Relaxed surfaces of CsLa4Ni9Ge10Zn (Cc)

Miller indices refer to the conventional cell with roughly a = 52.8 Å, b = 4.2 Å, c = 8.4 Å, beta = 94.5°. A slab's termination, or an adsorbate's site, needn't be the most stable one. Unless it was free, the lattice is the bulk crystal's, which may come from another functional.

A (20-1) slab (4 Cs, 40 Ge, 16 La, 36 Ni and 4 Zn atoms), relaxed in r2SCAN with the first 57 atoms held:
100
Lattice="4.2503 0 0 2.1252 26.9673 0 0 0 34.2495" pbc="T T F"
Ge 2.074 7.89 12.563
Ge 4.27 17.709 12.765
Ge 2.542 2.027 12.896
La 4.233 10.232 13.133
Zn 2.147 19.159 13.115
Ni 0.416 2.715 13.524
Ni 4.604 22.65 13.61
Ni 2.129 12.565 13.686
Ge 2.417 21.635 13.767
Ge 4.252 13.725 13.979
La 2.092 5.12 14.056
Cs 2.103 25.974 14.417
Ge 4.228 7.391 14.621
Ni 4.256 16.151 14.559
Ge 2.131 17.213 14.815
Ni 2.107 8.524 14.884
Ni 2.472 2.328 15.215
La 4.256 19.644 15.389
Ge 2.113 10.903 15.458
Ni 4.231 12.061 15.748
Ge 4.492 3.274 15.83
Ge 3.855 23.01 15.798
Ni 5.965 22.078 16.017
La 2.123 14.318 16.287
Ni 4.304 5.714 16.385
Ge 2.177 6.906 16.661
Ge 4.23 16.724 16.863
Ge 1.709 1.043 16.994
La 4.268 9.248 17.231
Zn 2.104 18.175 17.213
Ni 3.834 1.731 17.621
Ni 3.897 21.665 17.707
Ni 2.122 11.581 17.784
Ge 1.833 20.651 17.864
Ge 4.249 12.741 18.076
La 2.158 4.136 18.153
Cs 2.147 24.99 18.514
Ge 4.273 6.406 18.719
Ni 4.245 15.167 18.656
Ge 2.12 16.228 18.913
Ni 2.144 7.54 18.982
Ni 1.778 1.344 19.312
La 4.244 18.66 19.487
Ge 2.137 9.919 19.555
Ni 4.269 11.076 19.846
Ge 4.009 2.29 19.928
Ge 4.646 22.025 19.896
Ni 2.536 21.094 20.115
La 2.128 13.334 20.384
Ni 4.196 4.729 20.483
Ge 2.074 5.921 20.758
Ge 4.27 15.74 20.96
Ge 2.542 0.059 21.092
La 4.233 8.264 21.328
Zn 2.147 17.19 21.31
Ni 0.416 0.746 21.719
Ni 4.604 20.681 21.805
Ni 4.228 8.191 8.298
Ge 2.103 9.085 8.303
Ge 1.864 3.147 8.883
La 4.239 11.325 9.088
Ni 3.989 3.58 9.592
La 2.118 6.173 9.829
Ge 4.251 14.641 9.846
Ni 2.125 13.595 9.971
Cs 2.26 26.954 10.184
Ge 4.247 8.447 10.552
Ni 4.268 17.062 10.578
Ge 2.139 18.207 10.587
Ni 2.121 9.544 10.776
Ni 1.836 3.374 11.184
La 4.268 20.538 11.261
Ge 2.119 11.814 11.447
Ge 4.583 23.771 11.556
Ni 4.248 13.02 11.665
Ge 4.052 4.344 11.763
Ni 2.452 23.063 11.997
La 2.132 15.328 12.13
Ni 4.193 6.737 12.251
Ni 2.105 10.641 21.863
Ge 2.425 19.653 21.96
Ge 4.226 11.848 22.097
La 2.157 3.241 22.403
Ni 4.231 14.156 22.808
Ge 4.276 5.511 22.884
Ni 2.155 6.667 22.985
Ge 2.099 15.179 23.046
Cs 2.058 24.01 23.019
Ni 2.496 0.635 23.295
Ni 4.231 10.049 23.545
Ge 2.106 9.016 23.651
La 4.168 17.462 23.731
Ge 0.359 0.999 24.01
Ge 3.868 20.896 24.004
Ni 1.737 19.973 24.2
La 2.043 12.253 24.489
Ge 4.116 14.461 25.255
Zn 1.978 15.857 25.592
Ni 3.949 19.334 25.666
Ge 1.849 18.464 26.023

A (91-2) slab (8 Cs, 80 Ge, 32 La, 72 Ni and 8 Zn atoms), relaxed in r2SCAN with the first 76 atoms held:
200
Lattice="11.9706 0 0 -3.111 28.8178 0 0 0 27.9814" pbc="T T F"
Ge 6.419 6.496 11.837
La 3.156 13.744 12.003
La 9.138 13.745 12.006
Ge 3.181 4.685 12.23
Ge 0.019 6.667 12.211
Ni 0.142 20.402 12.236
Ge 8.493 27.818 12.156
Ni 6.101 20.412 12.26
Ni -1.358 16.467 12.401
Ni 1.661 16.473 12.394
Ni 4.632 16.465 12.397
Ni 7.62 16.484 12.418
Ni 0.157 12.491 12.58
Ni 6.15 12.488 12.572
Ge 8.604 4.916 12.737
La 3.113 19.275 12.782
La 9.123 19.265 12.76
Ge 6.287 26.034 12.815
Ge -1.358 22.083 13.118
Ge 4.595 22.096 13.147
Ge 7.633 22.067 13.095
Ge -0.041 26.175 13.125
Ge 1.575 22.097 13.161
Ni 4.679 6.12 13.302
Ge 0.139 18.177 13.257
Ge 6.107 18.185 13.272
Ni 4.587 27.48 13.424
Ni 1.985 6.205 13.505
La 3.065 24.843 13.532
La 9.097 24.824 13.49
Cs -0.027 2.486 13.577
Cs 5.927 2.499 13.605
Zn 3.169 10.13 13.636
Ni 1.906 27.586 13.613
Zn 9.124 10.142 13.663
Ni 10.162 6.326 13.754
Ni -1.891 27.683 13.869
Ni 7.387 6.445 14.031
Ni 0.071 23.834 14.023
Ni 6.133 23.803 13.954
La 0.151 9.222 14.064
La 6.145 9.219 14.056
Ni 7.301 27.829 14.146
Ge 3.192 -0.001 14.346
Ge 3.131 16.001 14.265
Ge 9.114 16.002 14.267
Ge 1.658 12.108 14.378
Ge 4.642 12.116 14.388
Ge 7.615 12.119 14.404
Ge 10.62 12.119 14.395
Ge 3.401 7.738 14.56
La 0.138 14.985 14.726
La 6.119 14.987 14.729
Ge 8.586 0.242 14.879
Ge 8.971 7.908 14.934
Ge 0.163 5.926 14.953
Ni 9.094 21.643 14.959
Ni 3.083 21.654 14.983
Ni -1.357 17.714 15.117
Ni 1.613 17.706 15.12
Ni 4.601 17.725 15.141
Ni 7.594 17.708 15.124
Ni 3.132 13.729 15.295
Ni 9.109 13.733 15.303
Ge 5.586 6.157 15.459
La 0.095 20.516 15.505
La 6.105 20.506 15.483
Ge 3.269 27.275 15.538
Ge 4.615 23.308 15.818
Ge 7.594 23.324 15.841
Ge 8.911 27.416 15.848
Ge -1.444 23.338 15.884
Ge 1.577 23.337 15.87
Ni 1.66 7.361 16.025
Ge 3.089 19.426 15.995
Ge 9.091 19.419 15.98
Zn 3.211 7.91 8.079
Zn 9.21 7.816 8.19
La 0.245 6.739 8.501
Ni 4.285 4.098 8.56
La 6.184 6.642 8.602
Ni 1.629 4.239 8.72
Ge 1.549 9.668 8.843
Ge 4.83 9.654 8.812
Ge 7.57 9.65 8.759
Ge 10.784 9.676 8.798
Ge 3.169 13.506 8.968
Ge 9.145 13.529 8.976
Ge 9.419 5.431 9.076
La 0.166 12.581 9.237
La 6.167 12.561 9.221
Ge 6.254 3.522 9.499
Ge 3.114 5.717 9.519
Ge -0.757 26.225 9.461
Ni 3.18 11.213 9.74
Ni 9.15 11.226 9.732
Ge -0.384 3.897 9.771
Ni 1.861 15.189 9.934
Ni 4.462 15.202 9.925
Ni 7.831 15.216 9.935
Ni 3.15 19.218 9.928
Cs 9.026 0.957 10.01
Ni -1.55 15.228 9.951
Ni 9.107 19.29 9.954
La 0.16 17.905 10.068
La 6.119 17.959 10.085
Ge 9.264 24.676 10.196
Cs 3.016 1.116 10.298
Ge -1.191 20.829 10.321
Ge 1.563 20.842 10.349
Ge 4.685 20.894 10.384
Ge 7.491 20.895 10.394
Ge 3.057 25.022 10.411
Ni 7.739 4.91 10.535
Ge 3.151 17.016 10.576
Ge 9.111 17.055 10.569
La 6.056 23.675 10.721
Ni 5.024 4.987 10.838
Zn 6.202 8.844 10.838
La 0.202 23.589 10.783
Zn 0.172 8.857 10.881
Ni 7.646 26.164 10.855
Ni 1.22 5.167 11.029
Ni 4.934 26.305 11.009
Ni 1.043 26.307 11.067
Ni 9.182 22.465 11.164
Ni 3.091 22.577 11.22
Ni 10.41 5.218 11.285
La 3.173 8.039 11.397
La 9.16 7.992 11.391
Ge 6.145 14.749 11.517
Ge 0.157 14.753 11.52
Ni -1.649 26.588 11.507
Ge 4.688 10.847 11.588
Ge 1.662 10.862 11.606
Ge 7.653 10.855 11.596
Ge 10.631 10.855 11.609
Ge 3.055 27.518 11.569
Cs 8.958 3.664 16.245
Ni 10.984 7.459 16.196
La 0.055 26.059 16.212
La 6.085 26.073 16.23
Ni 1.541 28.745 16.253
Ni -1.086 28.772 16.321
Cs 2.882 3.769 16.404
Ni 7.068 7.63 16.387
Ni 3.148 25.067 16.533
Ni 10.122 0.051 16.601
Ni 9.012 25.101 16.607
Ni 4.353 7.773 16.74
La 3.141 10.541 16.748
Ge 0.151 1.24 16.84
Zn 0.165 11.478 16.818
Ni 7.435 0.166 16.863
La 9.081 10.465 16.888
Ge 6.111 17.143 16.95
Ge 0.12 17.184 16.946
Zn 6.079 11.649 16.955
Ge 5.741 1.707 17.343
Ge 10.453 13.344 17.257
Ge 1.805 13.386 17.291
Ge 7.841 13.409 17.277
Ge 4.368 13.459 17.314
Ge 9.058 6.993 17.548
Ge 0.421 8.941 17.457
Ni 0.123 14.958 17.524
La 3.099 16.347 17.475
La 9.121 16.31 17.461
Ni 4.812 18.967 17.55
Ni 6.126 14.924 17.577
Ni -1.179 19.009 17.562
Ni 1.379 19.028 17.575
Ni 7.391 18.975 17.555
Ge 5.924 9.221 17.671
Ni 0.061 22.948 17.817
Ni 6.097 22.858 17.752
Ge 2.536 7.603 18.154
La 3.118 21.651 18.192
La 9.046 21.661 18.218
Ge 0.115 28.332 18.344
Ni 10.353 8.589 18.454
Ge 1.815 24.482 18.471
Ge 4.465 24.485 18.549
Ni 7.944 8.648 18.598
Ge 6.089 20.632 18.56
Ge 0.084 20.703 18.58
Ge -1.665 24.52 18.559
Ge 7.661 24.498 18.62
Ni 1.465 0.951 18.698
Ge 5.915 28.511 18.691
Ni 11.023 1.149 18.835
Ni 0.092 26.009 18.886
La 3.041 27.334 18.939
Ni 6.044 26.193 18.981
La 8.99 27.378 19.028
Ni 7.06 1.202 19.148
Ni 4.604 1.107 19.179
Cs 6.066 5.37 19.35
Cs -0.212 5.175 19.422
Ge 9.101 2.021 19.651
